Relaxed point defects in Sc6Ti20WC26 (Fm-3m)

Each is one defect in a periodic cell, named by the atoms that it adds and removes. Nearby atoms may have rearranged, and its site needn't be the most stable one. Unless it was free, the lattice is the bulk crystal's, which may come from another functional.

One interstitial H atom (C26HSc6Ti20W), relaxed in r2SCAN with the lattice free:
54
Lattice="6.5899 0 -6.5899 -6.5899 -6.5899 0 0 6.5899 -6.5899" pbc="T T T"
Ti 2.208 2.202 -10.985
Ti 4.387 4.381 -10.985
Sc 0.002 -0.004 -10.909
Ti 0.002 -2.203 -8.8
Ti -2.197 -0.004 -8.8
Ti 2.202 -0.004 -8.8
Ti 0.002 2.196 -8.8
C 2.199 2.193 -8.797
Ti 4.387 2.202 -8.806
Ti 2.208 4.381 -8.806
C 4.396 4.39 -8.797
C 0.002 -0.004 -8.727
Sc 0.002 -4.312 -6.601
Ti -2.197 -2.203 -6.601
Ti 2.202 -2.203 -6.601
C 0.002 -2.13 -6.601
Sc -4.306 -0.004 -6.601
C -2.124 -0.004 -6.601
W 0.002 -0.004 -6.601
C 2.129 -0.004 -6.601
Sc 4.311 -0.004 -6.601
C 0.002 2.122 -6.601
Ti -2.197 2.196 -6.601
Ti 2.202 2.196 -6.601
C 4.349 2.24 -6.601
Sc 0.002 4.305 -6.601
C 2.246 4.343 -6.601
C 0.002 -0.004 -4.475
Ti -2.203 -4.388 -4.395
C 0.002 -4.35 -4.357
Ti -4.382 -2.209 -4.395
C -2.194 -2.2 -4.405
Ti 0.002 -2.203 -4.401
C 2.199 -2.2 -4.405
C -4.344 -0.004 -4.357
Ti -2.197 -0.004 -4.401
Ti 2.202 -0.004 -4.401
C 4.349 -0.004 -4.357
C -2.194 2.193 -4.405
Ti 0.002 2.196 -4.401
C 2.199 2.193 -4.405
C 0.002 4.343 -4.357
C 0.002 -2.247 -2.254
C -2.241 -0.004 -2.254
Sc 0.002 -0.004 -2.293
C 2.246 -0.004 -2.254
C 0.002 2.24 -2.254
Ti -4.382 -4.388 -2.216
C -2.194 -4.397 -2.207
C -4.391 -2.2 -2.207
Ti -2.203 -2.209 -2.216
C -4.344 -4.35 -0.011
C -2.241 -2.247 -0.011
H 0.002 -0.004 -0.011
